Relaxed structures from a DFT study of COH adsorbed on Mo(321)

They can include metastable forms and reference structures, such as a clean host or a free molecule. Learned potentials proposed many of the starting structures, and made any amorphous part.

A slab (CHMo66O), relaxed in rev-vdW-DF2 with the first 30 atoms held:
69
Lattice="9.9571 0 0 -1.9914 11.1768 0 0 0 25" pbc="T T F"
Mo 0 0 6
Mo 7.966 1.863 6
Mo 5.974 3.726 6
Mo 3.983 5.588 6
Mo 1.991 7.451 6
Mo 0 9.314 6
Mo 2.987 0.532 6.841
Mo 0.996 2.395 6.841
Mo 8.961 4.258 6.841
Mo 6.97 6.121 6.841
Mo 4.978 7.983 6.841
Mo 2.987 9.846 6.841
Mo 5.974 1.065 7.683
Mo 3.983 2.927 7.683
Mo 1.991 4.79 7.683
Mo 0 6.653 7.683
Mo 7.966 8.516 7.683
Mo 5.974 10.379 7.683
Mo 8.961 1.597 8.525
Mo 6.97 3.46 8.525
Mo 4.978 5.322 8.525
Mo 2.987 7.185 8.525
Mo 0.996 9.048 8.525
Mo -0.996 10.911 8.525
Mo 3.983 0.266 9.366
Mo 1.991 2.129 9.366
Mo 0 3.992 9.366
Mo 7.966 5.854 9.366
Mo 5.974 7.717 9.366
Mo 3.983 9.58 9.366
Mo 6.991 0.796 10.215
Mo 5 2.646 10.218
Mo 3.01 4.51 10.216
Mo 1.01 6.383 10.219
Mo -0.992 8.243 10.177
Mo 6.99 10.1 10.221
Mo 0.035 1.307 11.07
Mo 8.006 3.168 11.07
Mo 6.018 5.027 11.068
Mo 4.03 6.902 11.071
Mo 2.028 8.75 11.068
Mo 0.038 10.616 11.075
Mo 3.025 1.831 11.912
Mo 1.027 3.692 11.914
Mo -0.948 5.573 11.911
Mo 7.005 7.437 11.908
Mo 5.034 9.313 11.885
Mo 3.023 11.136 11.921
Mo 7.989 0.528 12.78
Mo 6.01 2.373 12.769
Mo 4.027 4.231 12.783
Mo 2.065 6.06 12.759
Mo -0.014 7.986 12.756
Mo 7.993 9.844 12.774
Mo 0.964 1.071 13.486
Mo 8.935 2.967 13.496
Mo 6.981 4.796 13.489
Mo 4.965 6.671 13.47
Mo 2.924 8.475 13.546
Mo 0.96 10.436 13.534
Mo 3.958 1.563 14.231
Mo 1.946 3.428 14.232
Mo 7.851 7.181 14.228
Mo 5.912 9.033 14.217
Mo 3.95 10.868 14.23
Mo 0.1 5.371 14.277
C 1.247 7.46 14.364
O 0.875 7.037 15.697
H 1.698 6.801 16.18

A slab (CHMo66O), relaxed in rev-vdW-DF2 with the first 30 atoms held:
69
Lattice="9.9571 0 0 -1.9914 11.1768 0 0 0 25" pbc="T T F"
Mo 0 0 6
Mo 7.966 1.863 6
Mo 5.974 3.726 6
Mo 3.983 5.588 6
Mo 1.991 7.451 6
Mo 0 9.314 6
Mo 2.987 0.532 6.841
Mo 0.996 2.395 6.841
Mo 8.961 4.258 6.841
Mo 6.97 6.121 6.841
Mo 4.978 7.983 6.841
Mo 2.987 9.846 6.841
Mo 5.974 1.065 7.683
Mo 3.983 2.927 7.683
Mo 1.991 4.79 7.683
Mo 0 6.653 7.683
Mo 7.966 8.516 7.683
Mo 5.974 10.379 7.683
Mo 8.961 1.597 8.525
Mo 6.97 3.46 8.525
Mo 4.978 5.322 8.525
Mo 2.987 7.185 8.525
Mo 0.996 9.048 8.525
Mo -0.996 10.911 8.525
Mo 3.983 0.266 9.366
Mo 1.991 2.129 9.366
Mo 0 3.992 9.366
Mo 7.966 5.854 9.366
Mo 5.974 7.717 9.366
Mo 3.983 9.58 9.366
Mo 6.987 0.787 10.214
Mo 4.991 2.643 10.204
Mo 3.005 4.516 10.211
Mo 1.017 6.372 10.225
Mo -0.974 8.24 10.222
Mo 6.994 10.101 10.22
Mo 7.981 3.17 11.021
Mo 0.034 1.306 11.088
Mo 6.009 5.03 11.068
Mo 4.019 6.903 11.068
Mo 2.026 8.752 11.072
Mo 0.029 10.629 11.086
Mo 3.026 1.845 11.907
Mo 1.038 3.704 11.891
Mo -0.964 5.552 11.917
Mo 7.017 7.427 11.91
Mo 5.017 9.286 11.902
Mo 3.02 11.147 11.907
Mo 4.088 4.267 12.726
Mo 7.982 0.509 12.759
Mo 6.013 2.378 12.76
Mo 2.014 6.09 12.79
Mo 0.028 7.949 12.786
Mo 7.988 9.841 12.785
Mo 8.891 2.923 13.513
Mo 6.968 4.82 13.488
Mo 4.95 6.691 13.492
Mo 2.948 8.523 13.489
Mo 0.962 10.406 13.48
Mo 0.951 1.113 13.564
Mo 3.953 1.607 14.222
Mo 2.022 3.421 14.224
Mo 7.965 7.155 14.236
Mo 5.951 9.01 14.223
Mo 3.965 10.873 14.206
Mo -0.037 5.256 14.264
C 0.229 2.951 15.178
O -0.06 2.665 16.485
H 8.973 2.345 16.558

A slab (CHMo66O), relaxed in rev-vdW-DF2 with the first 30 atoms held:
69
Lattice="9.9571 0 0 -1.9914 11.1768 0 0 0 25" pbc="T T F"
Mo 0 0 6
Mo 7.966 1.863 6
Mo 5.974 3.726 6
Mo 3.983 5.588 6
Mo 1.991 7.451 6
Mo 0 9.314 6
Mo 2.987 0.532 6.841
Mo 0.996 2.395 6.841
Mo 8.961 4.258 6.841
Mo 6.97 6.121 6.841
Mo 4.978 7.983 6.841
Mo 2.987 9.846 6.841
Mo 5.974 1.065 7.683
Mo 3.983 2.927 7.683
Mo 1.991 4.79 7.683
Mo 0 6.653 7.683
Mo 7.966 8.516 7.683
Mo 5.974 10.379 7.683
Mo 8.961 1.597 8.525
Mo 6.97 3.46 8.525
Mo 4.978 5.322 8.525
Mo 2.987 7.185 8.525
Mo 0.996 9.048 8.525
Mo -0.996 10.911 8.525
Mo 3.983 0.266 9.366
Mo 1.991 2.129 9.366
Mo 0 3.992 9.366
Mo 7.966 5.854 9.366
Mo 5.974 7.717 9.366
Mo 3.983 9.58 9.366
Mo 6.991 0.787 10.216
Mo 5.003 2.652 10.21
Mo 3.001 4.524 10.219
Mo 1.008 6.382 10.189
Mo -0.978 8.237 10.224
Mo 6.99 10.1 10.215
Mo 0.037 1.302 11.074
Mo 8.011 3.161 11.064
Mo 6.022 5.044 11.067
Mo 4.022 6.882 11.076
Mo 2.027 8.756 11.075
Mo 0.035 10.618 11.064
Mo 3.013 1.827 11.908
Mo 1.04 3.715 11.913
Mo -0.956 5.572 11.908
Mo 7.001 7.436 11.909
Mo 5.014 9.274 11.919
Mo 3.021 11.161 11.901
Mo 7.98 0.517 12.767
Mo 6.03 2.378 12.776
Mo 4.09 4.181 12.751
Mo 2.006 6.13 12.803
Mo 0.018 7.973 12.78
Mo 7.98 9.859 12.787
Mo 0.945 1.052 13.493
Mo 8.969 2.931 13.493
Mo 6.988 4.817 13.464
Mo 2.938 8.612 13.486
Mo 0.953 10.396 13.49
Mo 4.907 6.621 13.562
Mo 3.94 1.563 14.214
Mo 2.052 3.525 14.228
Mo -0.096 5.323 14.244
Mo 7.924 7.162 14.23
Mo 5.95 9.039 14.225
Mo 3.964 10.902 14.229
C 3.206 5.353 14.376
O 3.836 5.964 15.526
H 4.394 5.28 15.962

A slab (CHMo66O), relaxed in rev-vdW-DF2 with the first 30 atoms held:
69
Lattice="9.9571 0 0 -1.9914 11.1768 0 0 0 25" pbc="T T F"
Mo 0 0 6
Mo 7.966 1.863 6
Mo 5.974 3.726 6
Mo 3.983 5.588 6
Mo 1.991 7.451 6
Mo 0 9.314 6
Mo 2.987 0.532 6.841
Mo 0.996 2.395 6.841
Mo 8.961 4.258 6.841
Mo 6.97 6.121 6.841
Mo 4.978 7.983 6.841
Mo 2.987 9.846 6.841
Mo 5.974 1.065 7.683
Mo 3.983 2.927 7.683
Mo 1.991 4.79 7.683
Mo 0 6.653 7.683
Mo 7.966 8.516 7.683
Mo 5.974 10.379 7.683
Mo 8.961 1.597 8.525
Mo 6.97 3.46 8.525
Mo 4.978 5.322 8.525
Mo 2.987 7.185 8.525
Mo 0.996 9.048 8.525
Mo -0.996 10.911 8.525
Mo 3.983 0.266 9.366
Mo 1.991 2.129 9.366
Mo 0 3.992 9.366
Mo 7.966 5.854 9.366
Mo 5.974 7.717 9.366
Mo 3.983 9.58 9.366
Mo 6.987 0.788 10.213
Mo 4.991 2.643 10.203
Mo 3.005 4.516 10.21
Mo 1.017 6.372 10.225
Mo -0.973 8.239 10.222
Mo 6.994 10.101 10.219
Mo 7.982 3.169 11.024
Mo 0.032 1.308 11.087
Mo 6.01 5.031 11.067
Mo 4.02 6.903 11.068
Mo 2.026 8.752 11.073
Mo 0.029 10.629 11.086
Mo 3.025 1.842 11.906
Mo 1.036 3.703 11.891
Mo -0.964 5.551 11.918
Mo 7.018 7.429 11.91
Mo 5.017 9.286 11.902
Mo 3.021 11.146 11.907
Mo 4.088 4.268 12.726
Mo 7.982 0.511 12.754
Mo 6.015 2.38 12.755
Mo 2.016 6.09 12.79
Mo 0.028 7.949 12.787
Mo 7.989 9.843 12.785
Mo 8.888 2.919 13.528
Mo 6.967 4.822 13.486
Mo 4.95 6.692 13.491
Mo 2.949 8.525 13.49
Mo 0.963 10.406 13.482
Mo 0.951 1.113 13.566
Mo 3.952 1.608 14.22
Mo 2.023 3.42 14.217
Mo 7.965 7.158 14.235
Mo 5.952 9.012 14.222
Mo 3.966 10.876 14.205
Mo -0.038 5.255 14.262
C 0.238 2.969 15.19
O -0.165 2.679 16.47
H 0.619 2.562 17.042

A slab (CHMo66O), relaxed in rev-vdW-DF2 with the first 30 atoms held:
69
Lattice="9.9571 0 0 -1.9914 11.1768 0 0 0 25" pbc="T T F"
Mo 0 0 6
Mo 7.966 1.863 6
Mo 5.974 3.726 6
Mo 3.983 5.588 6
Mo 1.991 7.451 6
Mo 0 9.314 6
Mo 2.987 0.532 6.841
Mo 0.996 2.395 6.841
Mo 8.961 4.258 6.841
Mo 6.97 6.121 6.841
Mo 4.978 7.983 6.841
Mo 2.987 9.846 6.841
Mo 5.974 1.065 7.683
Mo 3.983 2.927 7.683
Mo 1.991 4.79 7.683
Mo 0 6.653 7.683
Mo 7.966 8.516 7.683
Mo 5.974 10.379 7.683
Mo 8.961 1.597 8.525
Mo 6.97 3.46 8.525
Mo 4.978 5.322 8.525
Mo 2.987 7.185 8.525
Mo 0.996 9.048 8.525
Mo -0.996 10.911 8.525
Mo 3.983 0.266 9.366
Mo 1.991 2.129 9.366
Mo 0 3.992 9.366
Mo 7.966 5.854 9.366
Mo 5.974 7.717 9.366
Mo 3.983 9.58 9.366
Mo 6.975 0.798 10.22
Mo 4.998 2.649 10.199
Mo 3.011 4.522 10.221
Mo 1.021 6.381 10.216
Mo -0.972 8.246 10.213
Mo 6.989 10.1 10.213
Mo 0.045 1.297 11.055
Mo 8.005 3.16 11.063
Mo 6.011 5.012 11.075
Mo 4.025 6.894 11.065
Mo 2.039 8.759 11.07
Mo 0.043 10.624 11.076
Mo 3.012 1.875 11.893
Mo 1.018 3.707 11.899
Mo -0.963 5.575 11.897
Mo 7.008 7.42 11.894
Mo 5.015 9.287 11.913
Mo 3.014 11.168 11.917
Mo 8.023 0.483 12.744
Mo 3.991 4.238 12.763
Mo 2.008 6.122 12.769
Mo 0.029 7.97 12.769
Mo 8.002 9.818 12.772
Mo 6.008 2.372 12.883
Mo 0.942 1.073 13.492
Mo 8.96 2.945 13.453
Mo 6.955 4.812 13.492
Mo 4.949 6.675 13.481
Mo 2.976 8.52 13.493
Mo 0.987 10.405 13.477
Mo 1.911 3.46 14.244
Mo -0.026 5.295 14.22
Mo 7.947 7.151 14.221
Mo 6.004 8.983 14.241
Mo 4.051 10.88 14.239
Mo 3.773 1.638 14.312
C 5.741 1.756 14.853
H 7.478 1.622 15.732
O 6.537 1.375 15.933
